Relaxed structures from a DFT study of interstitial H in amorphous In-Ga-Zn oxide (In:Ga:Zn = 3:1:1)

They can include metastable forms and reference structures, such as a clean host or a free molecule. Learned potentials proposed many of the starting structures, and made any amorphous part.

A periodic cell (Ga14HIn42O98Zn14, charge +1), relaxed in r2SCAN:
169
Lattice="13.0071 0 0 0 13.0071 0 0 0 13.0071" pbc="T T T"
O 3.153 5.795 0.036
O 2.257 8.456 0.032
O 3.624 11.127 0.223
O 8.161 8.372 0.288
O 6.413 10.535 0.313
O 10.309 5.75 0.5
Ga 5.004 6.049 0.543
Ga 11.635 7.063 0.644
Zn 11.483 10.3 0.614
O 6.909 5.505 0.734
Ga 1.787 6.815 0.722
Zn 8.387 10.363 0.692
O 8.895 0.65 0.773
Ga 8.063 2.234 0.845
In 3.205 3.507 0.914
In 1.811 10.288 0.947
In 12.534 2.364 0.989
O 1.149 3.724 0.995
O 5.396 7.743 1.231
O 1.48 12.544 1.182
Ga 5.051 10.984 1.411
O 6.293 2.265 1.455
O 12.066 8.679 1.534
Ga 3.083 0.326 1.674
O 4.489 4.826 1.993
In 7.448 7.31 1.977
O 11.585 11.755 2.064
Zn 10.01 0.016 2.173
O 8.618 3.386 2.249
O 4.788 12.695 2.164
O 11.727 3.658 2.365
In 6.551 4.213 2.355
In 10.076 4.999 2.447
O 8.873 11.239 2.37
O 3.459 2.05 2.509
O 1.798 6.589 2.53
O 11.904 6.386 2.685
In 0.409 4.944 2.893
O 1.18 10.146 2.872
O 4.44 10.142 2.909
O 0.302 1.561 3.062
O 9.084 6.718 3.071
In 0.425 12.222 3.122
In 5.554 1.405 3.236
Ga 12.257 8.106 3.288
In 3.543 5.891 3.506
O 6.339 6.072 3.453
O 7.48 9.005 3.505
Zn 10.552 10.916 3.523
O 2.401 12.978 3.58
O 10.3 1.123 3.766
Ga 2.024 1.956 3.779
O 2.102 4.066 3.811
In 7.602 11.286 4.02
O 7.271 0.429 4.084
In 11.793 2.626 4.244
O 6.539 3.179 4.248
In 5.513 8.758 4.174
Zn 2.14 9.068 4.193
O 10.964 9.163 4.164
In 8.617 2.385 4.257
In 3.966 11.732 4.372
O 9.967 4.073 4.48
O 3.661 7.829 4.452
In 9.182 8.11 4.591
O 0.355 8.166 4.822
O 12.246 11.764 4.812
O 12.614 4.559 4.997
O 4.765 0.622 5.136
O 5.828 10.705 5.145
O 9.339 11.514 5.149
In 6.311 5.193 5.315
O 4.2 5.239 5.356
O 2.647 10.538 5.385
Zn 10.789 12.993 5.46
O 1.932 2.046 5.613
Ga 10.931 5.148 5.662
In 12.436 9.946 5.742
O 10.493 6.924 5.777
In 2.083 4.298 5.937
O 6.115 7.429 5.878
O 11.822 1.702 6.106
In 6.816 0.768 6.194
O 8.672 1.715 6.254
O 1.964 6.342 6.508
O 8.594 8.998 6.457
In 3.949 7.058 6.552
In 3.618 1.348 6.785
Ga 0.571 7.427 6.795
O 7.067 4.369 6.988
Zn 5.52 10.687 7.104
Zn 0.404 1.878 7.171
Ga 7.267 7.916 7.224
O 0.739 9.187 7.224
In 9.106 11.128 7.229
O 3.571 3.503 7.29
O 10.485 4.455 7.325
O 11.026 9.994 7.286
In 2.409 10.486 7.445
O 7.049 12.075 7.431
O 10.538 12.741 7.503
In 10.299 1.896 7.645
O 0.818 3.923 7.623
O 5.573 1.617 7.711
In 10.311 7.959 7.66
O 3.751 8.854 7.714
O 4.071 11.993 7.674
O 12.278 6.835 8.026
O 0.905 11.892 7.983
O 8.478 6.838 8.072
O 2.041 1.422 8.247
In 5.434 3.954 8.248
O 5.043 6.179 8.212
Zn 12.003 11.614 8.211
O 6.343 9.178 8.251
In 8.516 4.816 8.516
In 12.118 4.559 8.596
O 12.086 2.333 8.89
In 2.252 3.344 9.036
In 5.64 12.943 9.025
O 9.341 2.994 9.108
In 4.777 7.894 9.341
O 8.817 10.767 9.291
In 1.871 12.877 9.578
O 10.354 8.415 9.723
Ga 7.223 10.05 9.688
O 6.925 4.023 9.803
O 4.188 3.391 9.887
O 3.023 6.884 10.15
O 11.987 11.15 10.101
O 5.905 11.212 10.169
In 12.139 7.427 10.31
O 3.883 0.203 10.418
O 2.176 10.93 10.41
In 8.25 2.054 10.525
O 11.922 5.381 10.477
O 0.819 8.591 10.522
Zn 10.274 10.37 10.498
O 6.474 1.069 10.648
O 7.299 8.558 10.747
O 9.919 0.783 10.756
Ga 0.44 10.364 10.798
In 11.829 1.641 10.856
O 1.787 4.162 10.858
O 8.943 5.687 10.898
O 0.769 0.751 11.102
In 3.692 5.137 11.068
O 4.3 9.051 11.107
Ga 2.523 8.253 11.222
In 4.122 11.208 11.227
In 4.756 1.956 11.373
In 9.149 7.696 11.473
In 7.12 4.922 11.686
O 5.497 6.364 11.662
Zn 0.299 4.62 11.943
Zn 10.402 4.716 11.852
O 11.125 8.015 12.114
O 11.798 3.328 12.164
O 8.259 3.192 12.29
H 2.43 1.18 12.38
In 6.063 8.606 12.431
Zn 9.943 12.807 12.387
O 4.739 3.728 12.461
O 9.933 10.844 12.466
O 0.202 10.702 12.615
Zn 0.303 12.667 12.648
O 3.204 1.385 12.945
O 11.751 0.725 12.997
O 0.217 6.3 12.964

A periodic cell (Ga14HIn42O98Zn14, charge +1), relaxed in HSE06:
169
Lattice="13.0071 0 0 0 13.0071 0 0 0 13.0071" pbc="T T T"
O 2.246 8.456 0.04
O 3.166 5.803 0.05
O 3.64 11.11 0.209
O 8.168 8.364 0.297
O 6.414 10.529 0.315
O 10.339 5.739 0.521
Ga 5.02 6.04 0.547
Ga 11.644 7.061 0.638
Zn 11.494 10.312 0.623
O 6.913 5.488 0.735
Ga 1.795 6.811 0.733
Zn 8.386 10.365 0.693
O 8.907 0.665 0.777
Ga 8.055 2.235 0.85
In 3.211 3.501 0.939
In 1.827 10.303 0.929
In 12.536 2.397 0.987
O 1.166 3.711 1.03
O 5.423 7.732 1.217
O 1.494 12.551 1.182
Ga 5.057 10.999 1.403
O 6.298 2.257 1.484
O 12.031 8.669 1.545
Ga 3.08 0.343 1.691
O 4.492 4.833 2.006
In 7.46 7.298 1.976
O 11.58 11.761 2.074
Zn 9.995 0.018 2.192
O 8.62 3.386 2.249
O 4.78 12.704 2.165
O 11.726 3.654 2.378
In 6.556 4.204 2.354
O 8.861 11.239 2.387
O 3.449 2.056 2.53
In 10.076 4.997 2.455
O 1.792 6.571 2.534
O 11.91 6.369 2.698
O 1.21 10.172 2.845
In 0.402 4.936 2.911
O 4.474 10.164 2.911
O 0.294 1.562 3.085
O 9.104 6.73 3.057
In 0.426 12.217 3.114
In 5.559 1.4 3.253
Ga 12.222 8.085 3.292
O 6.398 6.037 3.449
In 3.519 5.884 3.503
O 7.475 8.986 3.514
Zn 10.546 10.9 3.518
O 2.393 12.979 3.585
O 10.288 1.128 3.782
Ga 2.01 1.952 3.792
O 2.086 4.079 3.837
In 7.609 11.287 4.038
O 7.256 0.416 4.105
In 11.78 2.621 4.25
O 6.542 3.166 4.243
In 5.514 8.777 4.177
Zn 2.135 9.075 4.18
O 10.938 9.147 4.166
In 8.611 2.388 4.264
O 3.675 7.827 4.421
In 3.973 11.742 4.358
O 9.952 4.07 4.482
In 9.161 8.097 4.595
O 0.342 8.181 4.799
O 12.254 11.742 4.802
O 12.584 4.544 5.002
O 4.752 0.618 5.138
O 5.843 10.71 5.139
O 9.338 11.501 5.161
O 4.196 5.249 5.34
In 6.293 5.185 5.297
O 2.695 10.527 5.37
Zn 10.803 12.98 5.457
O 1.946 2.062 5.623
Ga 10.912 5.144 5.662
In 12.401 9.924 5.726
O 10.465 6.916 5.78
In 2.092 4.308 5.949
O 6.106 7.432 5.869
O 11.818 1.704 6.113
In 6.821 0.768 6.205
O 8.67 1.709 6.247
O 1.96 6.353 6.477
In 3.946 7.066 6.522
O 8.58 8.98 6.466
In 3.627 1.384 6.779
Ga 0.578 7.44 6.793
O 7.027 4.371 6.969
Zn 5.546 10.707 7.098
Zn 0.408 1.905 7.171
Ga 7.247 7.905 7.23
O 0.739 9.204 7.181
In 9.116 11.118 7.232
O 3.577 3.523 7.298
O 10.48 4.487 7.342
O 11.018 9.97 7.277
In 2.415 10.489 7.412
O 7.06 12.082 7.433
O 10.551 12.72 7.501
In 10.298 1.857 7.645
O 0.831 3.934 7.636
O 5.558 1.597 7.699
In 10.286 7.944 7.657
O 3.701 8.825 7.704
O 4.08 11.955 7.697
O 12.281 6.853 8.01
O 0.931 11.877 7.999
O 8.459 6.817 8.062
O 2.057 1.429 8.25
O 5.023 6.203 8.191
Zn 12.023 11.579 8.211
In 5.424 4.008 8.263
O 6.319 9.164 8.261
In 8.499 4.788 8.456
In 12.121 4.57 8.579
O 12.057 2.362 8.893
O 9.257 2.942 9.033
In 2.269 3.345 9.037
In 5.627 12.941 9.023
In 4.719 7.9 9.316
O 8.804 10.751 9.278
In 1.886 12.875 9.572
O 10.346 8.4 9.713
Ga 7.208 10.046 9.686
O 6.928 4.09 9.784
O 4.197 3.409 9.89
O 11.99 11.109 10.095
O 3.026 6.871 10.179
O 5.907 11.223 10.176
In 12.135 7.448 10.286
O 3.886 0.203 10.421
O 11.952 5.404 10.45
O 2.173 10.951 10.447
In 8.252 2.047 10.524
O 0.823 8.591 10.531
Zn 10.263 10.372 10.493
O 6.463 1.096 10.614
O 9.939 0.819 10.772
O 1.802 4.159 10.845
O 7.322 8.584 10.773
Ga 0.449 10.363 10.811
In 11.847 1.66 10.856
O 8.961 5.701 10.942
O 0.75 0.733 11.069
In 3.695 5.129 11.096
O 4.301 9.042 11.096
Ga 2.523 8.245 11.238
In 4.123 11.201 11.218
In 4.752 1.958 11.363
In 9.152 7.703 11.481
In 7.144 4.938 11.679
O 5.502 6.336 11.673
Zn 10.449 4.761 11.85
Zn 0.314 4.645 11.914
O 11.825 3.346 12.149
O 11.13 7.989 12.097
O 8.195 3.165 12.278
H 2.45 1.167 12.404
In 6.074 8.606 12.434
Zn 9.961 12.828 12.396
O 4.697 3.7 12.472
O 9.937 10.856 12.469
O 0.208 10.711 12.623
Zn 0.315 12.682 12.647
O 11.78 0.76 13.006
O 3.223 1.371 12.957
O 0.228 6.295 12.98

A periodic cell (Ga14HIn42O98Zn14, charge -1), relaxed in r2SCAN:
169
Lattice="13.0071 0 0 0 13.0071 0 0 0 13.0071" pbc="T T T"
O 2.264 8.534 0.041
O 11.554 0.729 0.166
H 1.08 1.541 0.2
O 8.124 8.321 0.221
O 3.616 11.292 0.245
O 6.369 10.489 0.305
O 10.355 5.722 0.467
Ga 5.003 5.997 0.527
Ga 11.627 7.099 0.605
Zn 11.451 10.402 0.557
O 6.915 5.48 0.729
Ga 1.799 6.847 0.708
Zn 8.365 10.298 0.662
Ga 8.024 2.167 0.847
O 8.818 0.564 0.852
In 12.748 2.471 0.934
In 3.225 3.404 0.941
In 1.763 10.296 1
O 1.254 4.063 1.054
O 5.404 7.693 1.243
Ga 3.243 0.28 1.339
O 11.985 8.761 1.41
Ga 5.03 10.921 1.429
O 1.586 12.436 1.393
O 6.257 2.244 1.483
Zn 10.44 0.311 1.917
O 4.482 4.777 1.99
In 7.452 7.277 1.955
O 11.64 11.743 2.094
O 8.627 3.362 2.207
O 11.81 3.683 2.333
O 8.851 11.082 2.336
O 4.763 12.606 2.283
In 6.56 4.189 2.354
In 10.123 4.98 2.403
O 1.839 6.771 2.522
O 3.373 1.887 2.586
O 11.979 6.513 2.6
In 0.452 5.068 2.91
O 0.999 9.908 2.909
O 4.342 10.046 2.869
O 9.131 6.709 2.998
O 0.306 1.51 3.13
Ga 12.421 8.287 3.155
In 0.418 12.155 3.224
In 5.502 1.398 3.261
In 3.547 5.875 3.501
O 6.385 6.025 3.451
O 7.463 8.931 3.477
Zn 10.483 10.965 3.46
O 10.368 1.152 3.702
O 2.134 4.277 3.849
Ga 2.017 1.645 3.861
In 7.608 11.323 3.948
O 2.241 12.798 4.038
O 7.262 0.447 4.063
O 11.02 9.206 4.091
In 8.644 2.342 4.186
In 11.847 2.66 4.219
In 5.509 8.731 4.151
Zn 2.153 8.951 4.208
O 6.555 3.156 4.254
O 9.96 4.074 4.433
In 3.965 11.684 4.368
O 3.699 7.766 4.472
In 9.241 8.133 4.497
O 0.344 8.108 4.853
O 12.23 11.754 4.885
O 12.58 4.604 4.984
O 5.854 10.709 5.066
O 9.325 11.555 5.116
O 4.766 0.617 5.154
In 6.336 5.171 5.317
Zn 10.789 0.01 5.43
O 4.248 5.234 5.389
O 2.82 10.33 5.412
O 1.945 2.12 5.626
Ga 10.896 5.155 5.634
O 10.444 6.925 5.748
In 12.394 9.898 5.727
In 2.132 4.321 5.935
O 6.111 7.421 5.876
O 11.821 1.729 6.091
In 6.819 0.805 6.173
O 8.703 1.701 6.2
O 8.603 9.009 6.387
O 1.992 6.346 6.569
In 3.976 7.052 6.585
In 3.598 1.325 6.792
Ga 0.576 7.424 6.764
O 7.07 4.355 7.004
Zn 5.545 10.732 7.038
Zn 0.391 1.918 7.168
Ga 7.279 7.953 7.176
O 0.716 9.185 7.222
In 9.108 11.14 7.191
O 3.573 3.488 7.311
O 10.461 4.485 7.312
O 10.996 9.982 7.267
In 2.413 10.445 7.441
O 7.052 12.101 7.396
O 10.551 12.744 7.489
In 10.299 1.904 7.622
O 0.819 3.939 7.608
In 10.293 7.949 7.62
O 4.075 11.999 7.618
O 5.573 1.63 7.701
O 3.726 8.809 7.794
O 12.267 6.845 7.992
O 0.929 11.87 7.962
O 8.449 6.854 8.055
O 6.338 9.22 8.181
Zn 12.022 11.591 8.187
O 2.009 1.425 8.253
In 5.422 3.948 8.255
O 5.044 6.162 8.263
In 8.504 4.832 8.527
In 12.114 4.589 8.566
O 12.051 2.377 8.885
In 2.243 3.352 9.034
In 5.602 12.956 9.007
O 9.308 2.983 9.073
O 8.795 10.774 9.252
In 4.806 7.884 9.39
Ga 7.195 10.068 9.642
In 1.836 12.871 9.584
O 10.3 8.382 9.675
O 6.912 3.989 9.796
O 4.165 3.396 9.905
O 11.942 11.011 10.029
O 5.892 11.231 10.149
O 3.006 6.933 10.168
In 12.13 7.483 10.29
O 3.847 0.202 10.363
O 11.902 5.426 10.44
O 2.178 10.919 10.424
In 8.185 2.068 10.484
Zn 10.228 10.329 10.472
O 6.425 1.067 10.638
O 0.779 8.661 10.58
O 9.836 0.785 10.746
O 7.243 8.561 10.681
In 11.737 1.635 10.849
O 1.764 4.208 10.829
O 8.9 5.629 10.87
Ga 0.42 10.46 10.862
O 0.441 0.46 10.966
In 3.668 5.174 11.064
O 4.293 9.091 11.129
Ga 2.498 8.319 11.221
In 4.116 11.243 11.23
In 4.727 1.976 11.405
In 9.088 7.655 11.392
O 5.538 6.427 11.626
In 7.055 4.863 11.695
Zn 10.429 4.735 11.803
Zn 0.295 4.71 11.918
O 11.833 3.346 12.115
O 11.043 7.986 12.056
O 8.185 3.128 12.291
O 4.816 3.872 12.432
In 6.038 8.551 12.415
O 9.875 10.837 12.417
Zn 9.825 12.802 12.371
O 0.202 10.861 12.658
Zn 0.334 12.892 12.844
O 0.235 6.435 12.853
O 3.489 1.477 12.987
O 3.191 5.913 13

A periodic cell (Ga14HIn42O98Zn14, charge -1), relaxed in HSE06:
169
Lattice="13.0071 0 0 0 13.0071 0 0 0 13.0071" pbc="T T T"
O 3.2 5.939 0.006
O 2.245 8.535 0.042
H 1.085 1.605 0.145
O 11.568 0.744 0.186
O 8.137 8.305 0.237
O 3.644 11.261 0.22
O 6.38 10.482 0.286
O 10.375 5.712 0.476
Ga 5.017 5.994 0.532
Ga 11.636 7.083 0.595
Zn 11.482 10.369 0.587
O 6.916 5.462 0.733
Ga 1.799 6.851 0.726
Zn 8.366 10.297 0.661
O 8.834 0.572 0.858
Ga 8.02 2.161 0.852
In 12.761 2.487 0.917
In 3.236 3.417 0.96
In 1.813 10.339 0.96
O 1.275 4.058 1.097
O 5.431 7.686 1.232
O 1.599 12.49 1.344
Ga 3.237 0.337 1.367
Ga 5.057 10.953 1.408
O 6.263 2.239 1.507
O 11.994 8.705 1.479
Zn 10.467 0.33 1.922
O 4.483 4.797 2.009
In 7.46 7.263 1.96
O 11.636 11.73 2.102
O 8.625 3.352 2.21
O 11.801 3.649 2.328
O 4.763 12.635 2.256
In 6.564 4.178 2.355
In 10.118 4.962 2.405
O 8.816 11.06 2.36
O 1.809 6.746 2.532
O 3.375 1.912 2.609
O 11.938 6.415 2.63
In 0.449 5.023 2.916
O 1.143 10.058 2.869
O 4.426 10.088 2.871
O 9.15 6.711 2.986
O 0.31 1.508 3.154
Ga 12.263 8.144 3.22
In 0.447 12.136 3.197
In 5.507 1.4 3.277
Zn 10.467 10.944 3.446
In 3.511 5.877 3.5
O 6.451 5.984 3.458
O 7.45 8.888 3.494
O 10.361 1.149 3.715
Ga 2.014 1.642 3.876
O 2.122 4.286 3.885
In 7.613 11.34 3.974
O 2.261 12.803 4.008
O 7.253 0.445 4.085
O 10.941 9.172 4.109
In 8.639 2.337 4.191
In 11.837 2.644 4.218
In 5.507 8.758 4.163
Zn 2.145 8.984 4.163
O 6.552 3.142 4.252
In 3.978 11.693 4.345
O 9.944 4.061 4.432
O 3.701 7.776 4.432
In 9.171 8.095 4.526
O 0.313 8.138 4.798
O 12.24 11.732 4.856
O 12.548 4.575 4.986
O 5.878 10.722 5.073
O 9.326 11.542 5.132
O 4.762 0.613 5.159
In 6.309 5.155 5.305
O 4.236 5.253 5.376
O 2.878 10.325 5.395
Zn 10.811 12.997 5.423
O 1.965 2.121 5.641
Ga 10.875 5.141 5.629
O 10.419 6.911 5.749
In 12.348 9.887 5.696
O 6.095 7.43 5.874
In 2.148 4.327 5.953
O 11.819 1.726 6.098
In 6.821 0.809 6.188
O 8.697 1.699 6.196
O 8.58 8.988 6.418
O 1.98 6.365 6.523
In 3.965 7.07 6.547
In 3.61 1.34 6.797
Ga 0.577 7.442 6.762
O 7.029 4.362 6.993
Zn 5.566 10.762 7.039
O 0.715 9.21 7.148
Zn 0.399 1.944 7.164
Ga 7.247 7.937 7.2
In 9.116 11.133 7.198
O 3.582 3.502 7.323
O 10.454 4.515 7.328
O 10.988 9.957 7.257
In 2.415 10.46 7.394
O 7.063 12.113 7.406
O 10.566 12.722 7.488
In 10.298 1.865 7.617
O 0.835 3.954 7.625
In 10.265 7.934 7.62
O 4.079 11.992 7.635
O 5.562 1.619 7.697
O 3.668 8.793 7.776
O 8.431 6.829 8.049
O 12.269 6.866 7.975
O 0.952 11.858 7.976
O 5.022 6.192 8.235
O 6.307 9.205 8.207
Zn 12.04 11.553 8.188
O 2.021 1.433 8.265
In 5.412 3.993 8.275
In 12.117 4.602 8.547
In 8.491 4.804 8.477
O 12.02 2.408 8.882
O 9.228 2.93 9
In 2.261 3.353 9.038
In 5.588 12.967 9.015
O 8.787 10.759 9.244
In 4.736 7.896 9.355
Ga 7.185 10.067 9.648
In 1.843 12.87 9.586
O 10.296 8.362 9.675
O 6.918 4.044 9.789
O 4.174 3.414 9.915
O 11.95 10.964 10.023
O 5.892 11.246 10.148
O 3.003 6.915 10.188
In 12.126 7.502 10.272
O 3.845 0.203 10.373
O 11.931 5.45 10.413
In 8.183 2.069 10.488
Zn 10.22 10.333 10.478
O 2.171 10.941 10.458
O 6.409 1.103 10.618
O 0.788 8.651 10.575
O 7.29 8.597 10.72
O 9.85 0.822 10.77
In 11.749 1.655 10.838
O 1.782 4.205 10.821
O 0.418 0.452 10.937
O 8.918 5.643 10.908
Ga 0.427 10.447 10.871
In 3.67 5.173 11.094
O 4.295 9.078 11.109
Ga 2.499 8.3 11.239
In 4.117 11.232 11.214
In 4.721 1.987 11.412
In 9.103 7.659 11.415
O 5.549 6.414 11.641
In 7.08 4.883 11.694
Zn 10.46 4.76 11.799
Zn 0.305 4.727 11.881
O 11.85 3.356 12.092
O 11.063 7.987 12.058
O 8.138 3.11 12.286
O 4.785 3.873 12.45
In 6.053 8.541 12.414
O 9.897 10.836 12.434
Zn 9.849 12.81 12.384
O 0.205 10.846 12.663
Zn 0.328 12.898 12.824
O 0.242 6.415 12.876
O 3.502 1.505 13.001

A periodic cell (Ga14HIn42O98Zn14, charge +1), relaxed in r2SCAN:
169
Lattice="13.0071 0 0 0 13.0071 0 0 0 13.0071" pbc="T T T"
O 3.139 5.792 0.024
O 2.279 8.489 0.016
O 3.646 11.239 0.22
O 8.157 8.361 0.295
O 6.411 10.518 0.31
O 10.303 5.756 0.494
Ga 4.995 6.013 0.517
Ga 11.629 7.067 0.636
Zn 11.497 10.31 0.616
O 6.907 5.504 0.726
Ga 1.796 6.845 0.705
Zn 8.393 10.336 0.695
O 8.959 0.682 0.769
Ga 8.072 2.238 0.841
In 3.218 3.464 0.881
In 12.548 2.37 0.996
O 1.144 3.75 0.964
In 1.867 10.308 0.962
O 5.379 7.712 1.226
O 1.555 12.581 1.234
Ga 3.218 0.39 1.331
O 6.296 2.242 1.448
Ga 5.069 10.982 1.418
O 12.042 8.684 1.532
O 4.479 4.788 1.977
In 7.426 7.296 1.98
O 11.593 11.784 2.044
Zn 9.985 0.01 2.21
O 4.757 12.684 2.181
O 8.611 3.387 2.251
In 6.542 4.198 2.343
O 11.721 3.662 2.358
In 10.069 5.003 2.442
O 8.872 11.237 2.37
O 3.415 1.968 2.515
O 1.791 6.646 2.51
O 11.9 6.38 2.663
In 0.422 4.956 2.86
O 1.178 10.126 2.861
O 4.414 10.122 2.881
O 0.271 1.549 3.032
O 9.086 6.731 3.059
In 0.429 12.196 3.139
In 5.524 1.397 3.236
Ga 12.237 8.097 3.277
O 6.357 6.038 3.448
In 3.527 5.86 3.488
O 7.453 9.004 3.511
Zn 10.559 10.918 3.518
O 10.288 1.128 3.784
Ga 2.009 1.792 3.77
O 2.116 4.143 3.776
O 2.27 12.912 3.853
In 7.588 11.273 4.023
O 7.254 0.417 4.074
In 11.794 2.633 4.236
O 6.525 3.158 4.245
In 5.483 8.763 4.188
Zn 2.124 8.996 4.158
O 10.945 9.156 4.157
In 8.604 2.389 4.261
In 3.917 11.718 4.342
O 3.663 7.785 4.437
O 9.961 4.073 4.476
In 9.162 8.105 4.591
O 0.332 8.142 4.811
O 12.196 11.729 4.8
O 12.611 4.564 4.992
O 4.749 0.611 5.141
O 5.801 10.713 5.142
O 9.32 11.516 5.153
In 6.313 5.178 5.315
O 4.214 5.224 5.351
O 2.732 10.398 5.375
Zn 10.778 12.993 5.465
O 1.896 2.114 5.583
Ga 10.925 5.144 5.661
In 12.405 9.918 5.742
O 10.481 6.919 5.78
In 2.037 4.307 5.892
O 6.113 7.42 5.881
O 11.811 1.708 6.103
In 6.796 0.76 6.179
O 8.653 1.712 6.261
O 1.953 6.328 6.503
O 8.588 8.998 6.458
In 3.951 7.017 6.553
In 3.602 1.42 6.728
Ga 0.545 7.39 6.777
O 7.073 4.356 6.991
Zn 5.495 10.692 7.11
Zn 0.392 1.892 7.158
Ga 7.26 7.919 7.225
O 0.701 9.144 7.218
In 9.099 11.132 7.227
O 3.553 3.53 7.276
O 10.479 4.432 7.318
O 11.015 9.997 7.301
In 2.406 10.38 7.403
O 7.023 12.076 7.431
O 10.536 12.748 7.506
In 10.287 1.909 7.638
O 0.795 3.921 7.617
O 5.547 1.613 7.696
In 10.301 7.957 7.665
O 3.735 8.774 7.746
O 4.011 11.928 7.757
O 12.26 6.811 8.023
O 0.912 11.813 7.952
O 8.47 6.84 8.077
O 2.032 1.42 8.209
In 5.429 3.938 8.247
O 5.039 6.142 8.23
Zn 12 11.614 8.216
O 6.332 9.178 8.254
In 8.513 4.817 8.528
In 12.104 4.564 8.599
O 12.093 2.315 8.908
In 2.248 3.354 9.009
In 5.654 12.955 9.03
O 9.383 3.01 9.143
O 8.827 10.767 9.283
In 4.795 7.849 9.368
In 2.062 12.767 9.402
O 10.362 8.419 9.723
Ga 7.233 10.048 9.682
O 6.929 3.99 9.792
O 4.169 3.377 9.883
O 11.994 11.214 10.131
O 2.995 6.882 10.158
O 5.951 11.233 10.186
In 12.14 7.423 10.321
O 3.916 0.184 10.388
In 8.22 2.077 10.518
O 11.912 5.378 10.483
O 0.802 8.617 10.517
Zn 10.287 10.365 10.49
O 2.186 10.929 10.459
O 6.455 1.091 10.659
O 7.314 8.566 10.746
O 9.872 0.774 10.76
Ga 0.439 10.39 10.811
In 11.733 1.699 10.855
O 1.77 4.096 10.869
O 8.904 5.679 10.892
O 0.895 0.749 11.03
In 3.67 5.135 11.057
O 4.304 9.061 11.097
Ga 2.518 8.286 11.199
In 4.165 11.207 11.223
H 1.548 1.354 11.435
In 4.736 1.973 11.412
In 9.14 7.681 11.474
O 5.501 6.428 11.628
In 7.06 4.896 11.683
Zn 10.355 4.712 11.855
Zn 0.298 4.634 11.961
O 11.113 8.022 12.11
O 11.778 3.347 12.179
O 8.28 3.204 12.291
O 4.855 3.853 12.416
In 6.063 8.574 12.428
Zn 9.941 12.785 12.379
O 9.942 10.836 12.466
O 0.237 10.728 12.637
Zn 0.373 12.67 12.709
O 11.835 0.746 12.875
O 3.273 1.534 12.873
O 0.222 6.341 12.933
